Relaxed structures: P4/nmm PrOI(001) on I4mm Pb2ZrTiO6(110) [perovskite (100)]

2 cells of PrOI(001) on 1 of Pb2ZrTiO6(110), with [1-10] along [1-11]; the film is strained by +0.9% and −2.1% in the plane and +1.7% along its normal. The learned potential PET-MAD placed the film on the substrate, for up to three pairs of terminations. DFT then relaxed up to 6 Å on each side of the interface, with the rest of the substrate held and the rest of the film rigid, and the same atoms of each slab alone.

The interface (8 I, 38 O, 10 Pb, 8 Pr, 5 Ti and 5 Zr atoms), relaxed in r2SCAN+rVV10:
74
Lattice="5.7721 0 0 -0.1768 5.7694 0 0 0 50.4" pbc="T T F"
O 4.802 1.566 6.731
Pb 1.296 1.428 6.76
Pb 4.099 3.857 6.829
O 1.721 3.697 6.861
O -0.025 5.158 8.62
Zr 4.497 1.128 8.727
Ti 1.474 4.089 8.682
O 2.815 5.531 8.65
O 0.628 2.261 8.825
O 3.434 2.859 8.783
O 1.743 3.914 10.693
O 4.721 1.11 10.814
Pb 1.434 1.331 10.842
Pb 4.184 4.095 10.787
Ti 4.495 1.239 12.772
O 0.276 2.449 12.772
O 3.178 2.515 12.772
Zr 1.508 4.136 12.772
O 3.156 5.418 12.772
O 0.105 5.496 12.772
O 4.691 1.049 14.722
Pb 1.448 1.395 14.781
O 1.716 3.934 14.84
Pb 4.246 4.279 14.781
Zr 4.482 1.251 16.79
O 0.358 2.534 16.79
O 3.08 2.611 16.79
Ti 1.52 4.124 16.79
O 3.074 5.334 16.79
O 0.204 5.4 16.79
O 1.716 3.934 18.741
Pb 1.448 1.395 18.799
Pb 4.246 4.279 18.799
O 4.691 1.049 18.858
Ti 4.497 1.266 20.784
O 0.275 2.435 20.784
O 3.205 2.541 20.778
Zr 1.518 4.124 20.779
O 3.133 5.441 20.786
O 0.063 5.435 20.876
O 4.596 1.082 22.793
Pb 4.379 4.327 22.831
O 1.704 3.958 22.863
Pb 1.544 1.335 23.089
Ti 1.556 4.138 24.658
O 0.215 5.424 24.721
Zr 4.485 1.271 24.76
O 0.301 2.603 24.819
O 3.028 2.587 24.842
O 3.007 5.38 24.842
I 4.636 1.087 27.977
I 1.654 3.978 27.956
Pr 1.746 1.09 29.824
Pr 4.544 3.975 29.824
O 0.257 2.532 31.001
O 3.145 2.532 31.038
O 0.168 5.42 31.039
O 3.057 5.419 31.001
Pr 4.631 1.091 32.211
Pr 1.657 3.976 32.211
I 1.746 1.087 34.096
I 4.543 3.972 34.096
I 4.63 1.088 37.343
I 1.656 3.973 37.343
Pr 1.744 1.089 39.229
Pr 4.542 3.974 39.229
O 0.26 2.532 40.446
O 3.058 5.417 40.446
O 3.145 2.534 40.467
O 0.171 5.418 40.467
Pr 4.634 1.093 41.675
Pr 1.659 3.978 41.675
I 1.747 1.089 43.618
I 4.545 3.974 43.618

The strained slab of P4/nmm PrOI(001) alone (8 I, 8 O and 8 Pr atoms), relaxed in r2SCAN+rVV10:
24
Lattice="5.7721 0 0 -0.1768 5.7694 0 0 0 28.8" pbc="T T F"
I 4.628 1.096 6.605
I 1.653 3.981 6.605
Pr 1.742 1.097 8.506
Pr 4.539 3.982 8.506
O 0.255 2.539 9.679
O 3.141 2.539 9.717
O 0.166 5.424 9.717
O 3.052 5.424 9.679
Pr 4.628 1.097 10.891
Pr 1.653 3.982 10.891
I 1.742 1.093 12.776
I 4.54 3.978 12.776
I 4.627 1.094 16.023
I 1.652 3.979 16.023
Pr 1.741 1.095 17.909
Pr 4.538 3.98 17.909
O 0.257 2.538 19.126
O 3.141 2.539 19.147
O 0.167 5.424 19.147
O 3.054 5.423 19.126
Pr 4.63 1.099 20.355
Pr 1.656 3.984 20.355
I 1.744 1.095 22.298
I 4.541 3.979 22.298

The interface (8 I, 38 O, 10 Pb, 8 Pr, 5 Ti and 5 Zr atoms), relaxed in r2SCAN+rVV10:
74
Lattice="5.7721 0 0 -0.1768 5.7694 0 0 0 50.4" pbc="T T F"
O 0.216 2.483 6.632
O 3.113 5.479 6.64
O 3.178 2.519 6.719
Zr 1.514 4.131 6.715
O 0.097 5.491 6.697
Ti 4.5 1.241 6.816
Pb 1.519 1.359 8.508
Pb 4.305 4.229 8.484
O 4.66 1.079 8.611
O 1.671 3.965 8.663
O 3.076 2.591 10.643
Zr 4.483 1.246 10.692
O 0.354 2.541 10.681
Ti 1.515 4.126 10.684
O 3.079 5.32 10.677
O 0.221 5.396 10.667
O 1.716 3.934 12.608
O 4.691 1.049 12.726
Pb 1.448 1.395 12.667
Pb 4.246 4.279 12.667
Ti 4.495 1.239 14.677
O 0.276 2.449 14.677
O 3.178 2.515 14.677
Zr 1.508 4.136 14.677
O 3.156 5.418 14.677
O 0.105 5.496 14.677
O 4.691 1.049 16.627
Pb 1.448 1.395 16.686
O 1.716 3.934 16.745
Pb 4.246 4.279 16.686
Zr 4.482 1.251 18.695
O 0.358 2.534 18.695
O 3.08 2.611 18.695
Ti 1.52 4.124 18.695
O 3.074 5.334 18.695
O 0.204 5.4 18.695
Pb 1.51 1.41 20.62
O 1.664 3.909 20.651
Pb 4.406 4.336 20.679
O 4.706 1.032 20.772
O 0.533 2.224 22.627
Zr 1.629 4.142 22.736
O -0.118 5.172 22.67
Ti 4.537 1.293 22.772
O 3.413 2.765 22.838
O 2.959 5.68 22.798
O 4.929 1.051 24.599
Pb 4.656 4.436 24.61
Pb 1.418 1.551 24.678
O 1.208 3.816 24.727
I -0.021 2.575 28.022
I 2.78 5.461 28.006
Pr 2.872 2.581 29.908
Pr -0.102 5.466 29.909
O 1.474 1.139 31.122
O 4.361 1.139 31.085
O 1.386 4.024 31.084
O 4.272 4.023 31.121
Pr -0.013 2.582 32.293
Pr 2.785 5.466 32.293
I 2.874 2.578 34.178
I -0.101 5.462 34.178
I -0.014 2.579 37.425
I 2.784 5.463 37.425
Pr 2.873 2.58 39.311
Pr -0.102 5.465 39.311
O 1.476 1.139 40.549
O 4.363 1.138 40.528
O 1.388 4.023 40.528
O 4.273 4.024 40.549
Pr -0.01 2.584 41.757
Pr 2.787 5.468 41.757
I 2.875 2.579 43.7
I -0.099 5.464 43.7
